Relaxed structures from a DFT study of the midpoint of the slip by 1/3[1-100] on (0001) in a random hcp Ru0.917Al0.083 alloy

They can include metastable forms and reference structures, such as a clean host or a free molecule. Learned potentials proposed many of the starting structures, and made any amorphous part.

The alloy (Al6Ru66), relaxed in r2SCAN with the slip held at 50% of its length:
72
Lattice="8.1043 -4.679 0 0 9.358 0 -0.6754 -0.3899 12.9471" pbc="T T T"
Ru 0.716 0.424 1.241
Ru 3.328 0.352 1.187
Ru 1.983 2.708 1.212
Ru 4.751 2.745 1.216
Al 7.425 2.71 1.201
Ru 2.051 7.377 1.238
Ru 4.751 -1.978 1.28
Ru 7.426 -1.966 1.284
Ru 6.092 0.389 1.267
Ru 0.682 5.013 1.283
Ru 3.368 5.099 1.275
Ru 6.047 5.119 1.275
Ru 4.742 1.183 3.31
Ru 3.399 3.516 3.325
Ru 7.427 -3.514 3.379
Ru 3.373 -1.168 3.362
Ru 6.085 -1.167 3.376
Al 2.054 1.197 3.403
Ru 7.426 1.185 3.391
Ru 0.671 3.497 3.363
Ru 6.069 3.51 3.352
Ru 2.017 5.845 3.356
Ru 4.713 5.852 3.377
Ru 0.68 8.194 3.389
Ru 7.437 -1.957 5.492
Ru 4.725 -1.94 5.474
Ru 3.372 0.391 5.508
Ru 6.088 0.383 5.494
Al 4.724 2.725 5.513
Ru 7.433 2.726 5.485
Ru 0.68 5.07 5.509
Ru 3.37 5.089 5.49
Ru 6.072 5.077 5.5
Ru 2.021 7.411 5.459
Ru 0.678 0.391 5.554
Ru 2.005 2.738 5.555
Al 3.34 -1.153 7.623
Ru 6.083 -1.171 7.641
Ru 4.723 5.851 7.632
Ru 7.42 -3.501 7.659
Ru 2.007 1.176 7.655
Ru 4.759 1.169 7.692
Ru 7.426 1.174 7.656
Ru 0.654 3.536 7.667
Ru 3.384 3.522 7.697
Ru 6.062 3.512 7.686
Ru 2.021 5.841 7.665
Ru 0.657 8.189 7.668
Al 4.746 -1.981 9.799
Ru 7.452 -1.969 9.809
Ru 0.682 0.383 9.758
Ru 3.4 0.36 9.805
Ru 6.081 0.387 9.796
Ru 2.013 2.725 9.761
Ru 4.723 2.727 9.787
Ru 7.426 2.728 9.807
Ru 0.671 5.076 9.792
Ru 3.37 5.071 9.793
Ru 6.105 5.061 9.822
Ru 2.028 7.424 9.838
Ru 7.429 -3.499 11.929
Ru 3.39 -1.166 11.948
Ru 6.056 -1.199 11.941
Al 2.058 1.199 11.907
Ru 4.76 1.153 11.909
Ru 7.444 1.158 11.874
Ru 3.353 3.525 11.904
Ru 6.065 3.515 11.922
Ru 0.654 3.563 11.897
Ru 2.028 5.831 11.887
Ru 4.751 5.833 11.915
Ru 0.653 8.167 11.949

The alloy (Al6Ru66), relaxed in r2SCAN with the slip held at 50% of its length:
72
Lattice="8.1043 -4.679 0 0 9.358 0 0 -0.7798 12.9502" pbc="T T T"
Ru 0.007 3.124 1.05
Ru 5.345 3.114 1.045
Ru 6.742 -3.908 1.127
Ru 2.754 -1.586 1.086
Ru 5.396 -1.59 1.053
Ru 6.748 0.757 1.131
Ru 2.7 3.074 1.076
Ru 1.368 5.442 1.111
Ru 4.054 5.434 1.096
Al 0.002 7.816 1.111
Ru 1.34 0.834 1.189
Ru 4.059 0.803 1.195
Ru 1.342 3.135 3.344
Ru 4.031 3.119 3.321
Ru 6.778 3.122 3.309
Ru 8.044 -3.896 3.417
Ru 6.766 -1.553 3.38
Ru 4.082 -1.542 3.388
Al 2.692 0.743 3.411
Ru 5.467 0.815 3.394
Ru 8.095 0.788 3.404
Ru 2.715 5.474 3.392
Ru 5.397 5.461 3.407
Ru 1.35 7.785 3.351
Ru 2.695 7.035 5.441
Ru 5.398 -2.329 5.462
Ru 1.348 -0.006 5.545
Ru 4.046 -0.011 5.526
Ru 6.769 -0.011 5.504
Ru 0.019 2.327 5.477
Ru 2.683 2.346 5.538
Ru 8.103 2.337 5.491
Al 5.401 2.372 5.482
Ru 1.354 4.675 5.491
Ru 4.045 4.691 5.501
Ru 6.744 4.678 5.499
Ru 6.761 -1.566 7.607
Al 4.015 -1.545 7.632
Ru 2.678 0.79 7.638
Ru 1.334 3.141 7.634
Ru 2.691 5.447 7.643
Ru 0.004 5.464 7.605
Ru 5.395 5.466 7.605
Ru 1.335 7.8 7.638
Ru 8.087 -3.887 7.651
Ru 5.434 0.787 7.669
Ru 4.057 3.13 7.665
Ru 6.743 3.118 7.669
Ru 1.356 -0.001 9.748
Al 5.432 -2.364 9.802
Ru 4.067 -0.011 9.79
Ru 6.764 0.008 9.784
Ru 0.024 2.318 9.798
Ru 2.688 2.331 9.759
Ru 5.405 2.334 9.759
Ru 1.35 4.681 9.791
Ru 4.028 4.686 9.796
Ru 6.775 4.669 9.805
Ru 0.006 7.008 9.821
Ru 2.7 7.013 9.818
Al 2.709 0.756 11.923
Ru 5.418 0.781 11.942
Ru 8.098 0.781 11.893
Ru 1.342 3.134 11.927
Ru 4.058 3.131 11.904
Ru 6.758 3.116 11.908
Ru 2.699 5.46 11.944
Ru 5.407 5.457 11.944
Ru 1.357 7.799 11.936
Ru 4.05 -1.565 11.963
Ru 6.744 -1.55 11.957
Ru 0.001 0.779 11.952

The alloy (Al6Ru66), relaxed in r2SCAN with the slip held at 50% of its length:
72
Lattice="8.1043 -4.679 0 0 9.358 0 0.6754 -0.3899 12.9495" pbc="T T T"
Ru 2.724 -1.561 1.127
Ru 5.409 -1.565 1.095
Ru 8.126 -1.57 1.109
Ru 1.36 0.782 1.136
Ru 4.018 0.785 1.133
Ru 6.727 0.797 1.115
Ru 2.711 3.093 1.134
Ru 5.394 3.103 1.112
Al 8.113 3.101 1.101
Ru 6.757 5.439 1.127
Ru 1.352 5.452 1.11
Ru 4.031 5.458 1.109
Ru 8.039 -3.102 3.236
Ru 1.363 -0.759 3.221
Ru 6.795 -0.751 3.159
Ru 5.379 1.544 3.247
Ru 8.083 1.552 3.228
Ru 4.099 3.953 3.216
Ru 2.699 6.248 3.201
Ru 5.384 6.202 3.177
Ru 4.114 -0.833 3.295
Al 2.658 1.589 3.324
Ru 1.357 3.919 3.256
Ru 6.788 3.889 3.303
Ru 6.051 -1.912 5.433
Ru 7.479 0.345 5.477
Ru 2.023 0.366 5.535
Ru 4.721 0.403 5.511
Al 6.091 2.696 5.485
Ru 3.348 2.757 5.507
Ru 2.041 5.101 5.547
Ru 4.746 5.067 5.521
Ru 0.64 7.436 5.479
Ru 3.347 7.365 5.499
Ru 7.447 -4.219 5.567
Ru 0.672 2.699 5.553
Ru 6.064 -3.485 7.604
Ru 7.414 -1.186 7.607
Al 4.679 -1.149 7.607
Ru 3.363 1.191 7.63
Ru 6.118 1.164 7.646
Ru 2.014 3.529 7.631
Ru 3.395 5.838 7.646
Ru 0.672 5.865 7.624
Ru 2.006 8.191 7.62
Ru 0.679 1.178 7.656
Ru 4.726 3.506 7.657
Ru 7.408 3.504 7.653
Ru 2.034 0.387 9.729
Ru 3.363 2.731 9.73
Ru 6.076 2.726 9.747
Ru 2.029 5.067 9.746
Ru 7.448 -4.298 9.77
Al 6.104 -1.967 9.819
Ru 4.745 0.377 9.767
Ru 7.437 0.39 9.761
Ru 0.7 2.715 9.773
Ru 4.711 5.056 9.784
Ru 0.668 7.404 9.786
Ru 3.382 7.404 9.799
Ru 0.658 1.174 11.929
Al 3.377 1.173 11.883
Ru 6.089 1.175 11.91
Ru 2.019 3.519 11.937
Ru 4.744 3.512 11.928
Ru 7.431 3.501 11.906
Ru 0.667 5.848 11.881
Ru 3.373 5.857 11.934
Ru 2.03 8.183 11.898
Ru 4.727 -1.173 11.953
Ru 7.444 -1.169 11.977
Ru 6.084 5.836 11.955

The alloy (Al6Ru66), relaxed in r2SCAN with the slip held at 50% of its length:
72
Lattice="8.1043 -4.679 0 0 9.358 0 -0.6754 0.3899 12.9481" pbc="T T T"
Ru 5.403 -1.567 1.108
Ru 1.374 0.801 1.093
Ru 4.013 0.78 1.127
Ru 6.739 0.778 1.126
Ru 0.012 3.113 1.117
Ru 2.702 3.094 1.116
Ru 5.391 3.101 1.122
Ru 4.04 5.447 1.118
Ru 1.363 5.45 1.113
Ru 6.752 5.457 1.111
Al 0.002 7.792 1.093
Ru 2.723 7.783 1.117
Ru 6.763 -0.786 3.227
Ru -0.002 1.556 3.229
Ru 5.418 1.555 3.231
Ru 1.343 3.907 3.243
Ru 4.07 3.903 3.218
Ru 6.752 3.904 3.248
Ru 2.705 6.237 3.231
Ru 5.39 6.237 3.246
Ru 1.366 -0.773 3.27
Ru 4.057 -0.773 3.261
Al 2.702 1.585 3.319
Ru -0.013 6.256 3.263
Ru 6.749 -3.846 5.342
Ru 5.398 -1.534 5.348
Ru 0.001 3.104 5.318
Ru 1.342 5.472 5.338
Ru 0.007 7.806 5.339
Ru 2.721 7.774 5.341
Ru 6.768 0.734 5.374
Ru 1.323 0.758 5.404
Al 5.447 3.099 5.394
Ru 2.686 3.176 5.425
Ru 4.046 5.472 5.356
Ru 4.013 0.767 5.475
Al 3.312 -0.412 7.62
Ru 6.07 -0.365 7.618
Ru 2.06 1.925 7.632
Ru 3.385 4.324 7.642
Ru 4.723 6.619 7.6
Ru 0.651 8.978 7.629
Ru 7.433 -2.718 7.665
Ru 4.76 2 7.679
Ru 7.436 1.953 7.666
Ru 0.653 4.308 7.655
Ru 6.074 4.306 7.661
Ru 1.98 6.586 7.674
Ru 0.684 1.167 9.724
Ru 2.015 3.504 9.72
Ru 6.098 5.836 9.749
Al 4.775 -1.206 9.787
Ru 7.443 -1.187 9.776
Ru 3.407 1.147 9.751
Ru 6.073 1.17 9.76
Ru 4.718 3.521 9.766
Ru 7.424 3.501 9.78
Ru 0.672 5.842 9.764
Ru 3.363 5.873 9.762
Ru 2.026 8.184 9.795
Ru 7.411 -2.725 11.901
Ru 3.379 -0.401 11.933
Ru 6.082 -0.389 11.948
Ru 7.414 1.945 11.863
Al 2.041 1.958 11.858
Ru 4.753 1.958 11.896
Ru 0.66 4.293 11.897
Ru 3.391 4.301 11.875
Ru 6.074 4.285 11.876
Ru 2.026 6.628 11.905
Ru 4.732 6.621 11.948
Ru 0.678 8.964 11.885

The alloy (Al6Ru66, net moment 1.3 μB), relaxed in r2SCAN with the slip held at 50% of its length:
72
Lattice="8.1043 -4.679 0 0 9.358 0 0 0.7798 12.9578" pbc="T T T"
Ru 5.413 -1.568 1.078
Ru 1.366 0.803 1.08
Ru 4.011 0.783 1.096
Ru 6.742 0.772 1.096
Ru 0.004 3.112 1.101
Ru 2.703 3.083 1.085
Ru 5.39 3.103 1.094
Ru 1.362 5.457 1.072
Ru 4.041 5.456 1.091
Ru 6.758 5.46 1.087
Al 0.005 7.786 1.096
Ru 2.719 7.784 1.09
Ru 8.093 -3.111 3.245
Ru 4.055 -0.784 3.249
Ru 6.76 -0.775 3.229
Ru 5.433 1.569 3.203
Ru 1.343 3.907 3.242
Ru 4.068 3.924 3.211
Ru 6.75 3.906 3.236
Ru 2.7 6.239 3.217
Al 2.714 1.568 3.279
Ru 8.095 1.553 3.279
Ru 5.396 6.234 3.251
Ru 1.352 8.579 3.257
Ru 5.41 -1.557 5.34
Ru 2.699 7.809 5.349
Ru 8.099 -1.555 5.381
Ru 1.363 0.77 5.415
Ru 4.045 0.771 5.397
Ru 6.754 0.769 5.394
Ru 2.699 3.116 5.415
Al 5.394 3.138 5.374
Ru 8.102 3.107 5.369
Ru 1.361 5.461 5.372
Ru 4.048 5.487 5.382
Ru 6.736 5.464 5.37
Ru 8.084 -3.111 7.461
Al 4.042 -0.809 7.505
Ru 6.777 -0.789 7.515
Ru 2.684 1.598 7.503
Ru 5.418 1.604 7.532
Ru 1.333 3.918 7.468
Ru 4.029 3.917 7.51
Ru 6.777 3.889 7.512
Ru 0.003 6.235 7.479
Ru 2.675 6.244 7.492
Ru 5.408 6.232 7.503
Ru 1.306 8.576 7.489
Ru 1.3 1.538 9.708
Ru 4.087 1.538 9.747
Ru 2.692 3.905 9.74
Ru 6.768 -3.116 9.776
Ru 2.695 -0.779 9.789
Al 5.433 -0.776 9.799
Ru 6.776 1.53 9.781
Ru 0.063 3.911 9.838
Ru 5.403 3.9 9.793
Ru 8.084 3.892 9.814
Ru 1.366 6.232 9.808
Ru 4.03 6.22 9.782
Al 2.693 2.325 11.829
Ru 8.098 -2.333 11.9
Ru 1.362 -0.004 11.872
Ru 4.06 -0.009 11.935
Ru 6.755 -0.001 11.942
Ru 5.404 2.345 11.884
Ru 8.088 2.35 11.874
Ru 1.347 4.683 11.92
Ru 4.061 4.689 11.9
Ru 6.766 4.682 11.889
Ru 2.715 7.024 11.901
Ru 5.397 -2.351 11.955

The alloy (Al6Ru66), relaxed in r2SCAN with the slip held at 50% of its length:
72
Lattice="8.1043 -4.679 0 0 9.358 0 0.6754 0.3899 12.9494" pbc="T T T"
Ru 5.408 -1.563 1.095
Ru 8.112 -1.562 1.075
Ru 1.382 0.794 1.096
Ru 4.015 0.76 1.056
Ru 6.748 0.775 1.075
Ru 2.688 3.09 1.081
Ru 5.387 3.102 1.086
Al 8.084 3.101 1.095
Ru 1.362 5.471 1.081
Ru 4.057 5.456 1.094
Ru 6.769 5.453 1.079
Ru 2.71 7.796 1.076
Ru 8.097 -3.113 3.228
Ru 4.052 -0.789 3.24
Ru 6.76 -0.776 3.192
Ru 5.425 1.557 3.176
Ru 1.342 3.914 3.214
Ru 4.065 3.926 3.187
Ru 6.738 3.91 3.228
Ru 2.705 6.236 3.196
Ru 5.401 6.23 3.214
Ru 1.355 8.584 3.249
Al 2.717 1.57 3.281
Ru 8.102 1.559 3.258
Ru 5.407 -1.556 5.333
Ru 2.706 7.8 5.338
Ru 8.114 -1.563 5.358
Ru 1.34 0.782 5.431
Ru 4.045 0.77 5.387
Ru 6.763 0.775 5.376
Ru 2.677 3.127 5.421
Al 5.394 3.112 5.352
Ru 8.111 3.113 5.356
Ru 1.361 5.459 5.389
Ru 4.047 5.483 5.385
Ru 6.744 5.481 5.375
Ru 8.083 -3.111 7.53
Al 4.038 -0.751 7.51
Ru 6.75 -0.779 7.47
Ru 2.68 1.561 7.508
Ru 5.426 1.566 7.545
Ru 8.099 1.563 7.499
Ru 1.335 3.907 7.516
Ru 4.068 3.899 7.532
Ru 6.725 3.898 7.52
Ru 2.697 6.232 7.517
Ru 5.388 6.255 7.499
Ru 1.352 8.586 7.516
Ru 8.133 -1.567 9.637
Ru 1.352 0.794 9.618
Ru 6.76 0.774 9.626
Ru 2.674 3.131 9.594
Ru 5.419 3.134 9.603
Ru 8.117 3.129 9.617
Ru 4.014 5.443 9.646
Ru 6.784 5.395 9.632
Ru 1.329 5.454 9.604
Al 5.429 -1.622 9.688
Ru 4.037 0.797 9.677
Ru 2.753 7.81 9.688
Al 3.407 1.994 11.837
Ru 1.985 -0.394 11.895
Ru 4.737 -0.435 11.914
Ru 7.418 -0.403 11.935
Ru 6.079 1.929 11.889
Ru 0.666 1.951 11.913
Ru 2.008 4.34 11.925
Ru 4.73 4.31 11.928
Ru 7.424 4.302 11.904
Ru 0.694 6.617 11.878
Ru 6.111 -2.745 11.955
Ru 3.385 6.614 11.951

The alloy (Al6Ru66), relaxed in r2SCAN with the slip held at 50% of its length:
72
Lattice="8.1053 -4.6796 0 0 9.3592 0 -0.6754 -0.39 12.947" pbc="T T T"
Ru 4.723 -1.971 1.245
Al 0.636 0.373 1.176
Ru 3.356 0.367 1.169
Ru 7.439 2.714 1.202
Ru 2.034 2.78 1.159
Ru 0.675 5.044 1.238
Ru 6.063 5.051 1.239
Ru 7.394 -1.925 1.295
Ru 6.081 0.387 1.281
Ru 4.744 2.724 1.304
Ru 3.383 5.091 1.287
Ru 2.064 7.34 1.289
Ru 7.42 1.17 3.336
Ru 7.455 -3.514 3.384
Ru 3.365 -1.18 3.361
Ru 6.071 -1.156 3.352
Al 2.084 1.202 3.351
Ru 4.749 1.182 3.366
Ru 0.67 3.487 3.359
Ru 3.389 3.518 3.367
Ru 6.09 3.509 3.357
Ru 2.019 5.84 3.377
Ru 4.738 5.856 3.371
Ru 0.689 8.211 3.373
Ru 4.704 -1.956 5.479
Ru 7.439 -1.956 5.487
Ru 0.686 0.383 5.541
Ru 3.366 0.38 5.527
Al 6.08 0.397 5.53
Ru 7.433 2.747 5.488
Ru 4.734 2.761 5.492
Ru 0.676 5.057 5.48
Ru 3.381 5.077 5.466
Ru 6.08 5.074 5.486
Ru 2.031 7.421 5.495
Ru 2.033 2.732 5.559
Ru 2.02 1.17 7.613
Ru 0.664 3.519 7.623
Ru 6.082 3.485 7.649
Ru 2.018 5.866 7.647
Al 4.728 5.853 7.644
Ru 7.447 -3.498 7.678
Ru 3.358 -1.162 7.682
Ru 6.105 -1.171 7.682
Ru 4.728 1.185 7.698
Ru 7.424 1.171 7.691
Ru 3.385 3.511 7.653
Ru 0.669 8.191 7.666
Ru 4.718 -1.962 9.81
Ru 7.422 -1.963 9.797
Ru 0.663 0.371 9.82
Ru 3.378 0.404 9.797
Ru 6.069 0.382 9.784
Al 2.015 2.733 9.776
Ru 4.74 2.732 9.798
Ru 7.433 2.729 9.8
Ru 0.689 5.088 9.784
Ru 3.365 5.094 9.811
Ru 6.066 5.072 9.803
Ru 2.021 7.415 9.765
Ru 7.425 -3.491 11.908
Al 3.42 -1.155 11.947
Ru 6.098 -1.18 11.932
Ru 7.423 1.14 11.872
Ru 2.006 1.157 11.898
Ru 4.747 1.213 11.927
Ru 6.072 3.518 11.871
Ru 0.666 3.556 11.889
Ru 2.028 5.848 11.927
Ru 4.731 5.79 11.875
Ru 0.653 8.165 11.944
Ru 3.344 3.475 11.982

The alloy (Al6Ru66, net moment 0.6 μB), relaxed in r2SCAN with the slip held at 50% of its length:
72
Lattice="8.1053 -4.6796 0 0 9.3592 0 0 -0.7799 12.9525" pbc="T T T"
Ru 6.688 -3.922 1.048
Ru 2.679 -1.604 1.128
Ru 5.418 -1.568 1.09
Ru 8.09 -1.593 1.089
Al 1.373 0.805 1.089
Ru 6.783 0.775 1.071
Ru 2.728 3.141 1.062
Ru 5.392 3.113 1.062
Ru 8.101 3.114 1.098
Ru 1.306 5.438 1.095
Ru 4.077 5.455 1.056
Ru 4.06 0.783 1.296
Ru 4.06 -1.506 3.325
Ru 6.751 -1.534 3.335
Ru 0.002 0.784 3.336
Ru 4.067 3.105 3.347
Al 2.673 0.761 3.433
Ru 6.766 3.128 3.379
Ru 1.349 3.152 3.369
Ru 0.015 5.457 3.385
Ru 2.726 5.462 3.383
Ru 5.395 5.46 3.406
Ru 1.347 7.766 3.368
Ru 5.481 0.768 3.467
Ru 5.382 -2.348 5.472
Ru 1.348 -0.015 5.531
Ru 4.054 -0.006 5.518
Ru 0.02 2.331 5.466
Ru 2.703 2.362 5.544
Ru 5.398 2.364 5.498
Ru 8.097 2.355 5.499
Ru 1.349 4.674 5.482
Ru 4.053 4.683 5.454
Ru 6.758 4.694 5.453
Ru 2.707 7.032 5.492
Al 6.773 -0.008 5.555
Ru 6.776 -1.57 7.649
Ru 0.013 0.796 7.648
Ru 2.699 0.786 7.595
Ru 1.338 3.128 7.602
Ru 4.057 3.115 7.634
Ru 6.755 3.105 7.626
Ru 2.69 5.467 7.616
Al 5.406 5.462 7.63
Ru 1.344 7.801 7.627
Ru 4.037 -1.552 7.657
Ru 5.408 0.798 7.695
Ru 8.104 0.783 7.67
Ru 8.092 -2.352 9.789
Ru 5.397 -2.34 9.791
Ru 1.336 -0.008 9.805
Ru 4.052 -0.001 9.779
Ru 6.755 0 9.771
Al 2.689 2.337 9.766
Ru 5.421 2.34 9.81
Ru 1.35 4.697 9.806
Ru 4.042 4.7 9.8
Ru 6.742 4.683 9.798
Ru 0.001 7.018 9.801
Ru 2.703 7.021 9.75
Ru 6.749 -1.544 11.929
Ru 0.001 0.768 11.907
Ru 2.696 0.785 11.915
Ru 5.402 0.776 11.937
Ru 1.359 3.107 11.941
Ru 4.052 3.116 11.939
Ru 6.768 3.106 11.922
Ru 2.701 5.446 11.925
Ru 0.001 5.458 11.933
Ru 5.396 5.452 11.906
Ru 1.343 7.799 11.897
Al 4.039 -1.556 11.964

The alloy (Al6Ru66), relaxed in r2SCAN with the slip held at 50% of its length:
72
Lattice="8.1053 -4.6796 0 0 9.3592 0 0.6754 -0.39 12.9444" pbc="T T T"
Ru 8.109 -1.568 1.133
Al 1.362 0.749 1.058
Ru 4.056 0.769 1.113
Ru 6.748 0.775 1.116
Ru 2.692 3.103 1.096
Ru 5.388 3.112 1.119
Ru 8.079 3.103 1.123
Ru 6.751 5.446 1.092
Ru 1.347 5.461 1.117
Ru 4.05 5.475 1.102
Ru 2.714 7.791 1.138
Ru 5.402 -1.561 1.15
Ru 8.173 -3.163 3.225
Ru 4.051 -0.807 3.226
Ru 5.43 1.574 3.248
Ru 8.106 1.573 3.22
Ru 1.368 3.91 3.246
Ru 6.731 3.896 3.199
Ru 4.076 3.983 3.206
Ru 2.713 6.236 3.2
Ru 5.428 6.218 3.217
Ru 1.299 8.575 3.223
Ru 6.74 -0.78 3.27
Al 2.731 1.587 3.308
Ru 6.063 -1.973 5.514
Ru 2.04 0.357 5.548
Ru 4.696 0.38 5.488
Al 7.455 0.394 5.485
Ru 0.663 2.734 5.476
Ru 3.401 2.744 5.542
Ru 6.099 2.749 5.503
Ru 4.751 5.047 5.503
Ru 2.019 5.087 5.504
Ru 7.373 5.086 5.517
Ru 3.368 7.406 5.54
Ru 0.714 7.466 5.528
Ru 2.029 -1.162 7.634
Ru 4.72 -1.156 7.641
Ru 7.448 -1.177 7.627
Ru 0.677 1.185 7.632
Ru 3.379 1.187 7.602
Ru 2.019 3.509 7.585
Ru 4.742 3.493 7.613
Ru 7.431 3.49 7.625
Ru 0.664 5.853 7.65
Ru 3.377 5.852 7.628
Al 6.061 -3.494 7.663
Ru 6.081 1.179 7.672
Ru 4.736 0.397 9.748
Ru 7.432 0.385 9.744
Ru 3.378 7.401 9.729
Ru 6.075 -1.945 9.796
Ru 2.009 0.393 9.78
Ru 0.664 2.716 9.757
Al 3.364 2.744 9.769
Ru 6.095 2.726 9.791
Ru 2.021 5.085 9.759
Ru 4.72 5.083 9.792
Ru 7.418 5.066 9.777
Ru 0.667 7.403 9.768
Al 4.725 -1.176 11.915
Ru 7.451 -1.156 11.938
Ru 0.674 1.166 11.894
Ru 3.376 1.18 11.888
Ru 6.102 1.175 11.921
Ru 2.019 3.504 11.948
Ru 7.426 3.502 11.935
Ru 0.677 5.842 11.93
Ru 3.37 5.827 11.928
Ru 6.075 5.838 11.908
Ru 1.998 8.186 11.874
Ru 4.72 3.507 11.957

The alloy (Al6Ru66), relaxed in r2SCAN with the slip held at 50% of its length:
72
Lattice="8.1053 -4.6796 0 0 9.3592 0 -0.6754 0.39 12.9426" pbc="T T T"
Ru 5.397 -1.58 1.133
Al 1.333 0.761 1.058
Ru 4.04 0.78 1.116
Ru 6.75 0.777 1.119
Ru -0.001 3.123 1.11
Ru 2.696 3.11 1.078
Ru 5.41 3.112 1.109
Ru 6.733 5.443 1.126
Ru 1.353 5.465 1.115
Ru 4.054 5.479 1.117
Ru -0.01 7.787 1.1
Ru 2.73 7.757 1.142
Ru 4.057 -0.786 3.245
Ru 6.75 -0.777 3.235
Ru 5.419 1.578 3.217
Ru 1.333 3.905 3.247
Ru 6.759 3.891 3.247
Ru -0.005 6.237 3.216
Ru 1.383 -0.753 3.25
Ru 0.028 1.552 3.269
Al 2.719 1.595 3.29
Ru 4.073 3.899 3.251
Ru 2.707 6.229 3.251
Ru 5.411 6.233 3.25
Ru -0.02 3.11 5.346
Ru 4.07 5.441 5.347
Ru 1.342 5.483 5.336
Ru 0.039 7.836 5.332
Ru 2.708 7.793 5.34
Ru 5.394 -1.585 5.359
Ru 1.348 0.751 5.414
Ru 4.015 0.801 5.416
Al 6.783 0.779 5.39
Ru 5.411 3.126 5.362
Ru 2.707 3.159 5.421
Ru 6.74 5.462 5.363
Ru 7.436 -2.72 7.645
Ru 6.093 -0.364 7.629
Ru 2.018 1.927 7.638
Ru 0.733 4.265 7.601
Ru 6.095 4.28 7.647
Ru 1.995 6.638 7.635
Al 4.691 6.636 7.608
Ru 0.667 -0.379 7.656
Ru 3.389 -0.399 7.675
Ru 4.741 1.979 7.662
Ru 7.411 1.963 7.663
Ru 3.357 4.293 7.672
Ru 2.03 -1.172 9.73
Ru 7.421 -1.177 9.734
Ru 4.736 -1.175 9.752
Ru 0.65 1.18 9.771
Ru 3.385 1.168 9.751
Ru 6.072 1.174 9.762
Al 2.029 3.507 9.78
Ru 4.734 3.523 9.769
Ru 7.42 3.504 9.754
Ru 0.667 5.85 9.75
Ru 6.073 5.848 9.785
Ru 3.363 5.867 9.775
Ru 0.652 8.965 11.847
Ru 7.417 -2.732 11.875
Al 3.38 -0.398 11.913
Ru 6.096 -0.377 11.912
Ru 7.431 1.943 11.887
Ru 2.018 1.958 11.88
Ru 4.744 1.96 11.873
Ru 0.668 4.284 11.933
Ru 3.381 4.29 11.949
Ru 6.084 4.285 11.917
Ru 2.017 6.606 11.885
Ru 4.723 6.611 11.88

The alloy (Al6Ru66, net moment 1.2 μB), relaxed in r2SCAN with the slip held at 50% of its length:
72
Lattice="8.1053 -4.6796 0 0 9.3592 0 0 0.7799 12.9446" pbc="T T T"
Ru 5.393 -1.579 1.101
Al 1.335 0.759 1.069
Ru 4.041 0.777 1.094
Ru 6.75 0.782 1.105
Ru 0.006 3.119 1.092
Ru 2.698 3.11 1.06
Ru 5.403 3.123 1.103
Ru 8.094 3.109 1.08
Ru 6.734 5.445 1.086
Ru 1.359 5.459 1.072
Ru 4.051 5.47 1.08
Ru 2.727 7.761 1.12
Ru 4.057 -0.799 3.219
Ru 6.763 -0.782 3.209
Ru 5.424 1.594 3.215
Ru 1.331 3.903 3.246
Ru 4.076 3.915 3.239
Ru 6.758 3.897 3.245
Ru 0.006 6.234 3.209
Ru 2.7 6.229 3.236
Ru 0.015 1.561 3.255
Al 2.735 1.585 3.264
Ru 5.407 6.241 3.271
Ru 1.362 8.583 3.268
Ru 5.385 -1.564 5.357
Ru 1.361 0.77 5.414
Ru 4.05 0.769 5.407
Al 6.753 0.789 5.351
Ru 0.014 3.119 5.391
Ru 2.709 3.123 5.415
Ru 8.093 3.131 5.38
Ru 5.403 3.151 5.395
Ru 1.353 5.451 5.37
Ru 4.05 5.475 5.355
Ru 6.754 5.463 5.367
Ru 2.717 7.802 5.38
Ru 6.769 -0.752 7.52
Ru 4.036 -0.75 7.536
Ru 0.037 1.568 7.479
Ru 2.679 1.576 7.456
Ru 5.42 1.555 7.487
Ru 1.339 3.909 7.487
Ru 4.06 3.891 7.548
Ru 6.778 3.891 7.497
Ru 0.006 6.228 7.492
Ru 2.648 6.249 7.465
Al 5.402 6.209 7.52
Ru 1.347 8.582 7.51
Ru 4.064 1.541 9.709
Al 2.693 3.96 9.742
Ru 4.057 6.249 9.737
Ru 6.751 -3.136 9.78
Ru 2.668 -0.791 9.761
Ru 5.418 -0.766 9.775
Ru 8.059 -0.785 9.797
Ru 1.342 1.549 9.781
Ru 6.766 1.555 9.807
Ru 5.457 3.89 9.825
Ru 8.098 3.893 9.818
Ru 1.31 6.257 9.76
Ru 5.393 -2.354 11.883
Ru 8.104 -2.342 11.85
Ru 1.35 0.011 11.87
Al 4.044 -0.012 11.892
Ru 6.754 0.015 11.918
Ru 5.405 2.349 11.889
Ru 2.688 2.35 11.86
Ru 1.345 4.67 11.923
Ru 4.057 4.673 11.914
Ru 6.757 4.677 11.93
Ru 0.004 7.013 11.91
Ru 2.711 6.986 11.865
